Relaxed structures: I4/mmm Ba2ZnN2(001) on I-42m Cu2CdGeSe4(001)

2 cells of Ba2ZnN2(001) on 1 of Cu2CdGeSe4(001), with [110] along [100]; the film is strained by −1.9% and −1.9% in the plane and +1.6% along its normal. The learned potential PET-MAD placed the film on the substrate, for up to three pairs of terminations. DFT then relaxed up to 6 Å on each side of the interface, with the rest of the substrate held and the rest of the film rigid, and the same atoms of each slab alone.

The interface (16 Ba, 4 Cd, 8 Cu, 4 Ge, 16 N, 16 Se and 8 Zn atoms), relaxed in r2SCAN+rVV10:
72
Lattice="5.754 0 0 0 5.754 0 0 0 60.48" pbc="T T F"
Cu 2.879 0.012 7.029
Se 4.601 1.435 7.084
Se 1.166 4.33 7.082
Cd 2.874 2.876 8.536
Ge 5.753 5.752 8.61
Se 1.338 1.329 10.098
Se 4.413 4.424 10.098
Cu 2.877 0 11.347
Cu 0 2.877 11.347
Se 4.204 1.55 12.611
Se 1.55 4.204 12.611
Cd 0 0 14.107
Ge 2.877 2.877 14.107
Se 1.55 1.55 15.603
Se 4.204 4.204 15.603
Cu 2.877 0 16.866
Cu 0 2.877 16.866
Se 4.427 1.327 18.129
Se 1.327 4.427 18.129
Ge 0 0 19.625
Cd 2.877 2.877 19.625
Se 1.327 1.327 21.121
Se 4.427 4.427 21.121
Cu 5.752 2.875 22.379
Cu 2.876 5.753 22.374
Se 4.207 1.541 23.629
Se 1.539 4.216 23.627
Ge 2.872 2.879 25.123
Cd 5.748 5.753 25.126
Se 1.557 1.539 26.64
Se 4.173 4.228 26.643
Cu 5.732 2.871 27.862
Ba 2.865 2.891 29.483
Ba 0.048 5.747 29.462
N 5.689 2.824 29.746
N 2.714 5.668 30.059
Zn 0.015 2.894 31.565
Zn 2.89 0.021 31.827
N 0.058 2.932 33.375
N 2.975 0.08 33.647
Ba 0.047 0.046 33.686
Ba 2.925 2.923 33.687
Ba 2.927 0.049 36.175
Ba 0.05 2.926 36.175
N 0.05 0.047 36.395
N 2.927 2.924 36.395
Zn 0.049 0.049 38.22
Zn 2.926 2.926 38.22
N 0.05 0.048 40.046
N 2.927 2.925 40.046
Ba 2.928 0.05 40.264
Ba 0.051 2.927 40.264
Ba 0.05 0.049 42.737
Ba 2.927 2.926 42.737
N 2.927 0.047 42.956
N 0.05 2.924 42.956
Zn 2.926 0.049 44.782
Zn 0.049 2.926 44.782
N 2.927 0.048 46.607
N 0.05 2.925 46.607
Ba 0.051 0.05 46.825
Ba 2.928 2.927 46.825
Ba 2.925 0.048 49.284
Ba 0.048 2.925 49.284
N 0.044 0.05 49.452
N 2.921 2.927 49.452
Zn 0.054 0.048 51.268
Zn 2.932 2.925 51.268
N 0.067 0.044 53.072
N 2.944 2.921 53.072
Ba 2.943 0.052 53.504
Ba 0.066 2.929 53.504

The strained slab of I4/mmm Ba2ZnN2(001) alone (16 Ba, 16 N and 8 Zn atoms), relaxed in r2SCAN+rVV10:
40
Lattice="5.754 0 0 0 5.754 0 0 0 38.4" pbc="T T F"
Ba 0.149 0.006 7.245
Ba 3.026 2.883 7.245
N 0.302 2.758 7.596
N 3.178 5.635 7.596
Zn 3 0.019 9.397
Zn 0.123 2.896 9.397
N 2.906 0.092 11.213
N 0.029 2.969 11.213
Ba 0.063 0.065 11.412
Ba 2.94 2.942 11.411
Ba 2.924 0.076 13.872
Ba 0.047 2.953 13.872
N 0.046 0.074 14.092
N 2.923 2.951 14.092
Zn 0.046 0.076 15.917
Zn 2.923 2.953 15.917
N 0.047 0.075 17.743
N 2.924 2.952 17.743
Ba 2.924 0.076 17.961
Ba 0.047 2.954 17.961
Ba 0.047 0.076 20.434
Ba 2.924 2.953 20.434
N 2.923 0.074 20.654
N 0.046 2.951 20.654
Zn 2.923 0.076 22.479
Zn 0.046 2.953 22.479
N 2.924 0.075 24.304
N 0.047 2.952 24.304
Ba 0.047 0.076 24.523
Ba 2.924 2.954 24.523
Ba 2.922 0.075 26.981
Ba 0.045 2.952 26.981
N 0.041 0.077 27.149
N 2.918 2.954 27.149
Zn 0.051 0.075 28.965
Zn 2.928 2.952 28.965
N 0.064 0.071 30.77
N 2.941 2.949 30.77
Ba 2.94 0.079 31.201
Ba 0.063 2.956 31.201
